Relaxed crystal structures

Zn15GeS16 (I-43m), relaxed in r2SCAN:
{"group": "I-43m", "cell": {"a": 10.862}, "sites": [["Ge", "2a", 0, 0, 0], ["Zn", "6b", 0, 0.5, 0.5], ["Zn", "24g", 0.2534, 0.2534, -0.0001], ["S", "8c", 0.1369, 0.1369, 0.1369], ["S", "24g", 0.3768, 0.3768, 0.1258]]}

Zn23SiS24 (Cm), relaxed in r2SCAN:
{"group": "Cm", "cell": {"a": 16.694, "b": 11.405, "c": 12.828, "beta": 129.01}, "sites": [["Si", "2a", 1.0078, 0, -0.0015], ["Zn", "2a", 0.3745, 0, 0.1253], ["Zn", "2a", 0.7469, 0, 0.2426], ["Zn", "2a", 0.1256, 0, 0.3858], ["Zn", "2a", 0.5004, 0, 0.4994], ["Zn", "2a", 0.8741, 0, 0.6096], ["Zn", "2a", 0.2515, 0, 0.752], ["Zn", "2a", 0.6228, 0, 0.8714], ["Zn", "4b", 0, 0.332, -0.0003], ["Zn", "4b", 0.373, 0.3319, 0.1288], ["Zn", "4b", 0.7495, 0.3337, 0.2516], ["Zn", "4b", 0.1254, 0.3339, 0.3749], ["Zn", "4b", 0.5018, 0.3323, 0.5013], ["Zn", "4b", 0.8757, 0.3327, 0.625], ["Zn", "4b", 0.2538, 0.3378, 0.7484], ["Zn", "4b", 0.6278, 0.3306, 0.8689], ["S", "2a", 0.037, 0, 0.8051], ["S", "2a", 0.407, 0, 0.9716], ["S", "2a", 0.7784, 0, 0.0898], ["S", "2a", 0.157, 0, 0.2329], ["S", "2a", 0.5307, 0, 0.3442], ["S", "2a", 0.9043, 0, 0.4557], ["S", "2a", 0.2842, 0, 0.5996], ["S", "2a", 0.6563, 0, 0.7186], ["S", "4b", 0.0312, 0.3319, 0.8446], ["S", "4b", 0.4064, 0.3361, 0.9759], ["S", "4b", 0.7783, 0.3351, 0.0943], ["S", "4b", 0.1552, 0.3332, 0.2187], ["S", "4b", 0.5309, 0.3317, 0.345], ["S", "4b", 0.9063, 0.3336, 0.4698], ["S", "4b", 0.2829, 0.3358, 0.5923], ["S", "4b", 0.6615, 0.3282, 0.7169]]}

Zn24S23 (Cm), relaxed in r2SCAN:
{"group": "Cm", "cell": {"a": 16.484, "b": 11.371, "c": 12.505, "beta": 128.53}, "sites": [["Zn", "2a", 0.0059, 0, 0.9703], ["Zn", "2a", 0.3785, 0, 0.136], ["Zn", "2a", 0.7581, 0, 0.2733], ["Zn", "2a", 0.1238, 0, 0.3738], ["Zn", "2a", 0.5033, 0, 0.5131], ["Zn", "2a", 0.9113, 0, 0.6903], ["Zn", "2a", 0.2519, 0, 0.7583], ["Zn", "2a", 0.6304, 0, 0.8912], ["Zn", "4b", 0.0033, 0.3324, 0.0135], ["Zn", "4b", 0.3792, 0.3343, 0.1331], ["Zn", "4b", 0.7525, 0.3349, 0.2596], ["Zn", "4b", 0.1334, 0.3356, 0.3932], ["Zn", "4b", 0.5016, 0.3353, 0.5101], ["Zn", "4b", 0.8762, 0.3327, 0.6354], ["Zn", "4b", 0.2534, 0.3313, 0.7647], ["Zn", "4b", 0.6204, 0.3415, 0.8839], ["S", "2a", 0.4093, 0, 0.9785], ["S", "2a", 0.7872, 0, 0.1118], ["S", "2a", 0.1525, 0, 0.2119], ["S", "2a", 0.5351, 0, 0.3564], ["S", "2a", 0.9134, 0, 0.4975], ["S", "2a", 0.2808, 0, 0.5984], ["S", "2a", 0.6601, 0, 0.733], ["S", "4b", 0.0341, 0.3316, 0.8556], ["S", "4b", 0.4138, 0.3388, 0.9787], ["S", "4b", 0.7816, 0.3342, 0.0996], ["S", "4b", 0.1613, 0.3334, 0.2328], ["S", "4b", 0.5353, 0.3315, 0.3553], ["S", "4b", 0.9088, 0.3332, 0.4792], ["S", "4b", 0.291, 0.3383, 0.6141], ["S", "4b", 0.6572, 0.3357, 0.7321]]}

Zn24S23 (Cm), no spin, relaxed in r2SCAN:
{"group": "Cm", "cell": {"a": 16.529, "b": 11.32, "c": 12.645, "beta": 128.98}, "sites": [["Zn", "2a", 0.992, 0, 0.04], ["Zn", "2a", 0.3744, 0, 0.1399], ["Zn", "2a", 0.7526, 0, 0.2718], ["Zn", "2a", 0.1221, 0, 0.3907], ["Zn", "2a", 0.4984, 0, 0.5146], ["Zn", "2a", 0.9152, 0, 0.6871], ["Zn", "2a", 0.249, 0, 0.763], ["Zn", "2a", 0.6235, 0, 0.8915], ["Zn", "4b", 0.0021, 0.3349, 0.0146], ["Zn", "4b", 0.3685, 0.327, 0.1377], ["Zn", "4b", 0.7499, 0.3322, 0.2629], ["Zn", "4b", 0.1316, 0.3366, 0.3984], ["Zn", "4b", 0.4999, 0.3341, 0.514], ["Zn", "4b", 0.8751, 0.3316, 0.6419], ["Zn", "4b", 0.2467, 0.3326, 0.7623], ["Zn", "4b", 0.6037, 0.3705, 0.8728], ["S", "2a", 0.4064, 0, 0.9839], ["S", "2a", 0.7813, 0, 0.1126], ["S", "2a", 0.1564, 0, 0.2361], ["S", "2a", 0.5312, 0, 0.3604], ["S", "2a", 0.9087, 0, 0.4919], ["S", "2a", 0.2809, 0, 0.6085], ["S", "2a", 0.6545, 0, 0.7354], ["S", "4b", 0.0334, 0.3239, 0.8602], ["S", "4b", 0.4037, 0.3296, 0.9842], ["S", "4b", 0.7696, 0.3396, 0.0969], ["S", "4b", 0.1568, 0.3336, 0.2366], ["S", "4b", 0.5301, 0.3293, 0.3575], ["S", "4b", 0.9048, 0.3328, 0.4835], ["S", "4b", 0.2904, 0.3413, 0.6197], ["S", "4b", 0.6542, 0.3354, 0.7351]]}

Zn19S18 (P3m1), relaxed in r2SCAN:
{"group": "P3m1", "cell": {"a": 3.808, "c": 58.547}, "sites": [["Zn", "1a", 0, 0, 0], ["Zn", "1a", 0, 0, 0.0414], ["Zn", "1b", "1/3", "2/3", 0.0956], ["Zn", "1c", "2/3", "1/3", 0.1487], ["Zn", "1a", 0, 0, 0.2019], ["Zn", "1b", "1/3", "2/3", 0.255], ["Zn", "1c", "2/3", "1/3", 0.3082], ["Zn", "1a", 0, 0, 0.3614], ["Zn", "1b", "1/3", "2/3", 0.4145], ["Zn", "1c", "2/3", "1/3", 0.4677], ["Zn", "1a", 0, 0, 0.5209], ["Zn", "1b", "1/3", "2/3", 0.5741], ["Zn", "1c", "2/3", "1/3", 0.6272], ["Zn", "1a", 0, 0, 0.6804], ["Zn", "1b", "1/3", "2/3", 0.7336], ["Zn", "1c", "2/3", "1/3", 0.7868], ["Zn", "1a", 0, 0, 0.84], ["Zn", "1b", "1/3", "2/3", 0.8931], ["Zn", "1c", "2/3", "1/3", 0.9463], ["S", "1a", 0, 0, 0.0821], ["S", "1b", "1/3", "2/3", 0.1353], ["S", "1c", "2/3", "1/3", 0.1884], ["S", "1a", 0, 0, 0.2416], ["S", "1b", "1/3", "2/3", 0.2948], ["S", "1c", "2/3", "1/3", 0.3479], ["S", "1a", 0, 0, 0.4011], ["S", "1b", "1/3", "2/3", 0.4543], ["S", "1c", "2/3", "1/3", 0.5075], ["S", "1a", 0, 0, 0.5606], ["S", "1b", "1/3", "2/3", 0.6138], ["S", "1c", "2/3", "1/3", 0.667], ["S", "1a", 0, 0, 0.7202], ["S", "1b", "1/3", "2/3", 0.7734], ["S", "1c", "2/3", "1/3", 0.8265], ["S", "1a", 0, 0, 0.8797], ["S", "1b", "1/3", "2/3", 0.9329], ["S", "1c", "2/3", "1/3", 0.9861]]}

Zn19S18 (P-4m2), relaxed in r2SCAN:
{"group": "P-4m2", "cell": {"a": 3.803, "c": 51.109}, "sites": [["Zn", "2e", 0, 0, 0.023], ["Zn", "2f", 0.5, 0.5, 0.0774], ["Zn", "2e", 0, 0, 0.1301], ["Zn", "2f", 0.5, 0.5, 0.183], ["Zn", "2e", 0, 0, 0.2358], ["Zn", "2f", 0.5, 0.5, 0.2886], ["Zn", "2e", 0, 0, 0.3415], ["Zn", "2f", 0.5, 0.5, 0.3943], ["Zn", "2e", 0, 0, 0.4472], ["Zn", "1c", 0.5, 0.5, 0.5], ["S", "2g", 0, 0.5, 0.0507], ["S", "2g", 0, 0.5, 0.8963], ["S", "2g", 0, 0.5, 0.1565], ["S", "2g", 0, 0.5, 0.7906], ["S", "2g", 0, 0.5, 0.2622], ["S", "2g", 0, 0.5, 0.6849], ["S", "2g", 0, 0.5, 0.3679], ["S", "2g", 0, 0.5, 0.5793], ["S", "2g", 0, 0.5, 0.4736]]}

Zn24S23 (Pm), no spin, relaxed in r2SCAN:
{"group": "Pm", "cell": {"a": 3.809, "b": 11.335, "c": 21.262, "beta": 90.69}, "sites": [["Zn", "1a", 0.21, 0, 0.012], ["Zn", "2c", -0.009, 0.3312, -0.0057], ["Zn", "1b", 0.4821, 0.5, 0.1149], ["Zn", "2c", 0.4429, 0.1369, 0.1065], ["Zn", "1a", -0.0342, 0, 0.2399], ["Zn", "2c", -0.0325, 0.3271, 0.2351], ["Zn", "1b", 0.4747, 0.5, 0.3613], ["Zn", "2c", 0.4758, 0.1674, 0.3655], ["Zn", "1a", -0.0159, 0, 0.4918], ["Zn", "2c", -0.0161, 0.3356, 0.4914], ["Zn", "1b", 0.4926, 0.5, 0.6206], ["Zn", "2c", 0.4924, 0.1676, 0.6181], ["Zn", "1a", 0.0036, 0, 0.7446], ["Zn", "2c", -0.0003, 0.3308, 0.7472], ["Zn", "1b", 0.492, 0.5, 0.8707], ["Zn", "2c", 0.5146, 0.1606, 0.8752], ["S", "2c", 0.4917, 0.3254, 0.0559], ["S", "1b", -0.0154, 0.5, 0.1767], ["S", "2c", -0.0504, 0.158, 0.171], ["S", "1a", 0.4693, 0, 0.3026], ["S", "2c", 0.4721, 0.33, 0.299], ["S", "1b", -0.0208, 0.5, 0.4254], ["S", "2c", -0.0201, 0.1676, 0.4286], ["S", "1a", 0.4882, 0, 0.5549], ["S", "2c", 0.4882, 0.3354, 0.555], ["S", "1b", -0.0031, 0.5, 0.6845], ["S", "2c", -0.0034, 0.1672, 0.6813], ["S", "1a", 0.508, 0, 0.8075], ["S", "2c", 0.5039, 0.3286, 0.8108], ["S", "1b", -0.0056, 0.5, 0.9328], ["S", "2c", 0.0224, 0.1538, 0.9398]]}

Zn24S23 (Pm), relaxed in r2SCAN:
{"group": "Pm", "cell": {"a": 3.809, "b": 11.335, "c": 21.262, "beta": 90.69}, "sites": [["Zn", "1a", 0.21, 0, 0.012], ["Zn", "2c", -0.0079, 0.3312, -0.0057], ["Zn", "1b", 0.4833, 0.5, 0.1149], ["Zn", "2c", 0.444, 0.137, 0.1065], ["Zn", "1a", -0.0332, 0, 0.2399], ["Zn", "2c", -0.0313, 0.3272, 0.2351], ["Zn", "1b", 0.4759, 0.5, 0.3613], ["Zn", "2c", 0.477, 0.1674, 0.3655], ["Zn", "1a", -0.0148, 0, 0.4918], ["Zn", "2c", -0.015, 0.3356, 0.4914], ["Zn", "1b", 0.4937, 0.5, 0.6206], ["Zn", "2c", 0.4935, 0.1676, 0.618], ["Zn", "1a", 0.0046, 0, 0.7446], ["Zn", "2c", 0.0008, 0.3309, 0.7472], ["Zn", "1b", 0.4931, 0.5, 0.8707], ["Zn", "2c", 0.5156, 0.1606, 0.8751], ["S", "2c", 0.4928, 0.3255, 0.0559], ["S", "1b", -0.0143, 0.5, 0.1767], ["S", "2c", -0.0493, 0.158, 0.171], ["S", "1a", 0.4704, 0, 0.3025], ["S", "2c", 0.4733, 0.33, 0.2989], ["S", "1b", -0.0197, 0.5, 0.4254], ["S", "2c", -0.019, 0.1676, 0.4286], ["S", "1a", 0.4894, 0, 0.5548], ["S", "2c", 0.4893, 0.3354, 0.5549], ["S", "1b", -0.002, 0.5, 0.6844], ["S", "2c", -0.0023, 0.1672, 0.6812], ["S", "1a", 0.509, 0, 0.8075], ["S", "2c", 0.505, 0.3285, 0.8108], ["S", "1b", -0.0045, 0.5, 0.9327], ["S", "2c", 0.0234, 0.1538, 0.9398]]}

Mg2Zn22S23 (Pm), relaxed in r2SCAN:
{"group": "Pm", "cell": {"a": 3.82, "b": 11.421, "c": 21.401, "beta": 90.62}, "sites": [["Zn", "1a", 0.2, 0, 0.012], ["Zn", "2c", 0.0069, 0.3348, -0.0045], ["Zn", "1b", 0.4961, 0.5, 0.1214], ["Mg", "2c", 0.4509, 0.1501, 0.1128], ["Zn", "1a", -0.0268, 0, 0.2491], ["Zn", "2c", -0.021, 0.3309, 0.2451], ["Zn", "1b", 0.4844, 0.5, 0.3709], ["Zn", "2c", 0.4846, 0.168, 0.373], ["Zn", "1a", -0.0077, 0, 0.4977], ["Zn", "2c", -0.0079, 0.3348, 0.4983], ["Zn", "1b", 0.4999, 0.5, 0.6253], ["Zn", "2c", 0.4997, 0.1667, 0.6232], ["Zn", "1a", 0.0092, 0, 0.7491], ["Zn", "2c", 0.0066, 0.3308, 0.75], ["Zn", "1b", 0.5031, 0.5, 0.8715], ["Zn", "2c", 0.5184, 0.1624, 0.8774], ["S", "2c", 0.5074, 0.3351, 0.0574], ["S", "1b", -0.0026, 0.5, 0.1838], ["S", "2c", -0.0419, 0.1616, 0.1832], ["S", "1a", 0.4768, 0, 0.3113], ["S", "2c", 0.4828, 0.3323, 0.3083], ["S", "1b", -0.0117, 0.5, 0.4341], ["S", "2c", -0.0117, 0.1678, 0.4356], ["S", "1a", 0.496, 0, 0.5603], ["S", "2c", 0.4959, 0.3346, 0.5612], ["S", "1b", 0.0037, 0.5, 0.6884], ["S", "2c", 0.0035, 0.1662, 0.6858], ["S", "1a", 0.513, 0, 0.8117], ["S", "2c", 0.5104, 0.3286, 0.8129], ["S", "1b", 0.0057, 0.5, 0.9328], ["S", "2c", 0.0248, 0.1575, 0.9415]]}

Zn24S23 (Pm), relaxed in LDA:
{"group": "Pm", "cell": {"a": 3.744, "b": 11.128, "c": 20.875, "beta": 90.67}, "sites": [["Zn", "1a", 0.21, 0, 0.012], ["Zn", "2c", -0.005, 0.3312, -0.0061], ["Zn", "1b", 0.4865, 0.5, 0.1139], ["Zn", "2c", 0.4493, 0.1336, 0.105], ["Zn", "1a", -0.0278, 0, 0.2391], ["Zn", "2c", -0.0281, 0.3264, 0.2338], ["Zn", "1b", 0.4791, 0.5, 0.3599], ["Zn", "2c", 0.481, 0.1676, 0.3647], ["Zn", "1a", -0.0112, 0, 0.491], ["Zn", "2c", -0.0115, 0.3361, 0.4906], ["Zn", "1b", 0.4974, 0.5, 0.6203], ["Zn", "2c", 0.4967, 0.1677, 0.6173], ["Zn", "1a", 0.0073, 0, 0.7439], ["Zn", "2c", 0.0043, 0.3306, 0.7469], ["Zn", "1b", 0.4962, 0.5, 0.8702], ["Zn", "2c", 0.5183, 0.16, 0.8751], ["S", "2c", 0.4963, 0.3242, 0.0556], ["S", "1b", -0.0108, 0.5, 0.1758], ["S", "2c", -0.0449, 0.1574, 0.1695], ["S", "1a", 0.4755, 0, 0.3017], ["S", "2c", 0.4765, 0.3297, 0.2977], ["S", "1b", -0.0165, 0.5, 0.4242], ["S", "2c", -0.015, 0.1677, 0.4278], ["S", "1a", 0.4929, 0, 0.5541], ["S", "2c", 0.4927, 0.3357, 0.5542], ["S", "1b", 0.0016, 0.5, 0.6842], ["S", "2c", 0.0008, 0.1673, 0.6805], ["S", "1a", 0.5116, 0, 0.8069], ["S", "2c", 0.5084, 0.328, 0.8106], ["S", "1b", -0.0012, 0.5, 0.9323], ["S", "2c", 0.0257, 0.153, 0.9397]]}

Zn23BeS23 (P1), relaxed in LDA:
{"group": "P1", "cell": {"a": 3.719, "b": 11.172, "c": 20.955, "alpha": 89.31, "beta": 90.48, "gamma": 89.76}, "sites": [["Be", "1a", 0.4836, 0.1971, 0.1253], ["Zn", "1a", 0.1996, -0.0152, 0.0105], ["Zn", "1a", 0.4498, -0.1297, 0.0992], ["Zn", "1a", -0.0011, 0.3223, -0.0045], ["Zn", "1a", -0.0055, -0.3357, -0.0079], ["Zn", "1a", 0.4892, 0.5082, 0.1155], ["Zn", "1a", -0.0204, 0.001, 0.2359], ["Zn", "1a", -0.0149, 0.3377, 0.2389], ["Zn", "1a", -0.0294, -0.3175, 0.2335], ["Zn", "1a", 0.4833, 0.507, 0.3616], ["Zn", "1a", 0.486, 0.1679, 0.3651], ["Zn", "1a", 0.4844, -0.1626, 0.3636], ["Zn", "1a", -0.0093, 0.0001, 0.4915], ["Zn", "1a", -0.0099, 0.3363, 0.4901], ["Zn", "1a", -0.0094, -0.3328, 0.4907], ["Zn", "1a", 0.4968, 0.4977, 0.6191], ["Zn", "1a", 0.4963, 0.1663, 0.6172], ["Zn", "1a", 0.4962, -0.1691, 0.6181], ["Zn", "1a", 0.0036, -0.0028, 0.744], ["Zn", "1a", 0.0037, 0.3263, 0.7469], ["Zn", "1a", 0.0002, -0.3374, 0.7455], ["Zn", "1a", 0.4962, 0.4923, 0.8706], ["Zn", "1a", 0.5183, 0.154, 0.8762], ["Zn", "1a", 0.5053, -0.1697, 0.8714], ["S", "1a", 0.4984, 0.3281, 0.0599], ["S", "1a", 0.4954, -0.3255, 0.0542], ["S", "1a", -0.0088, 0.5065, 0.1779], ["S", "1a", -0.0147, 0.1718, 0.1703], ["S", "1a", -0.0478, -0.153, 0.1674], ["S", "1a", 0.4818, 0.0058, 0.2995], ["S", "1a", 0.4878, 0.3355, 0.3013], ["S", "1a", 0.4749, -0.3246, 0.2982], ["S", "1a", -0.0135, 0.5035, 0.4256], ["S", "1a", -0.0111, 0.1685, 0.4282], ["S", "1a", -0.0128, -0.1641, 0.4272], ["S", "1a", 0.4937, -0.0007, 0.5548], ["S", "1a", 0.4932, 0.3346, 0.5537], ["S", "1a", 0.4936, -0.3347, 0.5546], ["S", "1a", -0.0001, 0.4954, 0.6831], ["S", "1a", -0.0007, 0.165, 0.6805], ["S", "1a", -0.0008, -0.1698, 0.6815], ["S", "1a", 0.5067, -0.003, 0.8071], ["S", "1a", 0.507, 0.3223, 0.811], ["S", "1a", 0.503, -0.3377, 0.809], ["S", "1a", -0.002, 0.4916, 0.934], ["S", "1a", 0.0245, 0.1469, 0.942], ["S", "1a", 0.0097, -0.1627, 0.9342]]}

Zn24S23 (Pm), relaxed in LDA:
{"group": "Pm", "cell": {"a": 3.744, "b": 22.236, "c": 10.442, "beta": 90.67}, "sites": [["Zn", "1a", 0.21, 0, 0.04], ["Zn", "2c", -0.0031, 0.1641, 0.0039], ["Zn", "2c", -0.0073, 0.3304, 0.0013], ["Zn", "1b", -0.007, 0.5, 0.0013], ["Zn", "2c", 0.4571, 0.0647, 0.2303], ["Zn", "2c", 0.4954, 0.2437, 0.2524], ["Zn", "2c", 0.4929, 0.4146, 0.25], ["Zn", "1a", -0.0072, 0, 0.501], ["Zn", "2c", -0.0113, 0.1596, 0.4971], ["Zn", "2c", -0.0068, 0.3309, 0.5006], ["Zn", "1b", -0.007, 0.5, 0.5004], ["Zn", "2c", 0.5132, 0.0793, 0.7639], ["Zn", "2c", 0.4904, 0.246, 0.7484], ["Zn", "2c", 0.4932, 0.4154, 0.7514], ["S", "2c", 0.4986, 0.1588, 0.1282], ["S", "2c", 0.496, 0.3291, 0.1273], ["S", "1b", 0.4962, 0.5, 0.1268], ["S", "2c", -0.0352, 0.078, 0.3603], ["S", "2c", -0.0013, 0.2458, 0.3779], ["S", "2c", -0.0039, 0.4153, 0.3757], ["S", "1a", 0.4973, 0, 0.6263], ["S", "2c", 0.4945, 0.1602, 0.6266], ["S", "2c", 0.4964, 0.3311, 0.6261], ["S", "1b", 0.4962, 0.5, 0.6264], ["S", "2c", 0.0219, 0.0757, 0.8937], ["S", "2c", -0.0063, 0.2464, 0.8746], ["S", "2c", -0.0036, 0.4153, 0.8772]]}

Zn24Se6S17 (Pm), relaxed in r2SCAN:
{"group": "Pm", "cell": {"a": 3.863, "b": 11.498, "c": 21.496, "beta": 90.66}, "sites": [["Zn", "1a", 0.21, 0, 0.0117], ["Zn", "2c", -0.0079, 0.3311, -0.0059], ["Zn", "1b", 0.4824, 0.5, 0.1114], ["Zn", "2c", 0.4449, 0.139, 0.1032], ["Zn", "1a", -0.0332, 0, 0.233], ["Zn", "2c", -0.0319, 0.3273, 0.2283], ["Zn", "1b", 0.4749, 0.5, 0.3511], ["Zn", "2c", 0.4762, 0.1674, 0.3553], ["Zn", "1a", -0.0152, 0, 0.4918], ["Zn", "2c", -0.0156, 0.3357, 0.4914], ["Zn", "1b", 0.4936, 0.5, 0.6309], ["Zn", "2c", 0.4933, 0.1676, 0.6282], ["Zn", "1a", 0.0035, 0, 0.7513], ["Zn", "2c", 0.0002, 0.3308, 0.7541], ["Zn", "1b", 0.4934, 0.5, 0.8741], ["Zn", "2c", 0.5137, 0.1605, 0.8784], ["S", "2c", 0.4924, 0.3262, 0.0539], ["S", "1b", -0.0155, 0.5, 0.1715], ["S", "2c", -0.0489, 0.158, 0.166], ["S", "1a", 0.47, 0, 0.294], ["S", "2c", 0.4724, 0.33, 0.2904], ["Se", "1b", -0.0206, 0.5, 0.4203], ["Se", "2c", -0.0195, 0.1675, 0.4235], ["Se", "1a", 0.489, 0, 0.5599], ["Se", "2c", 0.4889, 0.3355, 0.56], ["S", "1b", -0.0024, 0.5, 0.693], ["S", "2c", -0.0028, 0.1672, 0.6897], ["S", "1a", 0.5076, 0, 0.8125], ["S", "2c", 0.5042, 0.3285, 0.8159], ["S", "1b", -0.0046, 0.5, 0.9343], ["S", "2c", 0.0212, 0.1538, 0.9414]]}

Zn24Se6S17 (Pm), relaxed in r2SCANh:
{"group": "Pm", "cell": {"a": 3.866, "b": 11.5, "c": 21.495, "beta": 90.66}, "sites": [["Zn", "1a", 0.21, 0, 0.0117], ["Zn", "2c", -0.0065, 0.331, -0.0055], ["Zn", "1b", 0.4837, 0.5, 0.1119], ["Zn", "2c", 0.4467, 0.1397, 0.104], ["Zn", "1a", -0.0318, 0, 0.2337], ["Zn", "2c", -0.0303, 0.3275, 0.2289], ["Zn", "1b", 0.4764, 0.5, 0.3518], ["Zn", "2c", 0.4776, 0.1674, 0.356], ["Zn", "1a", -0.0139, 0, 0.4922], ["Zn", "2c", -0.0142, 0.3357, 0.4918], ["Zn", "1b", 0.4948, 0.5, 0.6311], ["Zn", "2c", 0.4946, 0.1676, 0.6285], ["Zn", "1a", 0.0048, 0, 0.7516], ["Zn", "2c", 0.0016, 0.3309, 0.7543], ["Zn", "1b", 0.4948, 0.5, 0.8744], ["Zn", "2c", 0.515, 0.1607, 0.8786], ["S", "2c", 0.4937, 0.3262, 0.0543], ["S", "1b", -0.0142, 0.5, 0.172], ["S", "2c", -0.047, 0.1582, 0.1667], ["S", "1a", 0.4715, 0, 0.2947], ["S", "2c", 0.474, 0.3301, 0.291], ["Se", "1b", -0.0191, 0.5, 0.4209], ["Se", "2c", -0.0181, 0.1675, 0.424], ["Se", "1a", 0.4904, 0, 0.5602], ["Se", "2c", 0.4902, 0.3354, 0.5603], ["S", "1b", -0.0011, 0.5, 0.6932], ["S", "2c", -0.0015, 0.1672, 0.69], ["S", "1a", 0.5089, 0, 0.8127], ["S", "2c", 0.5055, 0.3287, 0.8161], ["S", "1b", -0.0032, 0.5, 0.9347], ["S", "2c", 0.0224, 0.1541, 0.9415]]}

Zn24Se6S17 (I-4m2), relaxed in r2SCAN:
{"group": "I-4m2", "cell": {"a": 3.858, "c": 130.621}, "sites": [["Zn", "4e", 0, 0, 0.009], ["Zn", "4e", 0, 0, 0.4679], ["Zn", "4e", 0, 0, 0.0547], ["Zn", "4e", 0, 0, 0.4227], ["Zn", "4e", 0, 0, 0.0976], ["Zn", "4e", 0, 0, 0.3821], ["Zn", "4e", 0, 0, 0.1383], ["Zn", "4e", 0, 0, 0.3414], ["Zn", "4e", 0, 0, 0.1789], ["Zn", "4e", 0, 0, 0.3008], ["Zn", "4e", 0, 0, 0.2195], ["Zn", "4e", 0, 0, 0.2602], ["Se", "4f", 0, 0.5, 0.0207], ["Se", "4f", 0, 0.5, 0.9566], ["Se", "4f", 0, 0.5, 0.066], ["S", "4f", 0, 0.5, 0.9125], ["S", "4f", 0, 0.5, 0.1078], ["S", "4f", 0, 0.5, 0.8719], ["S", "4f", 0, 0.5, 0.1484], ["S", "4f", 0, 0.5, 0.8313], ["S", "4f", 0, 0.5, 0.1891], ["S", "4f", 0, 0.5, 0.7906], ["S", "4f", 0, 0.5, 0.2297], ["S", "2d", 0, 0.5, 0.75]]}
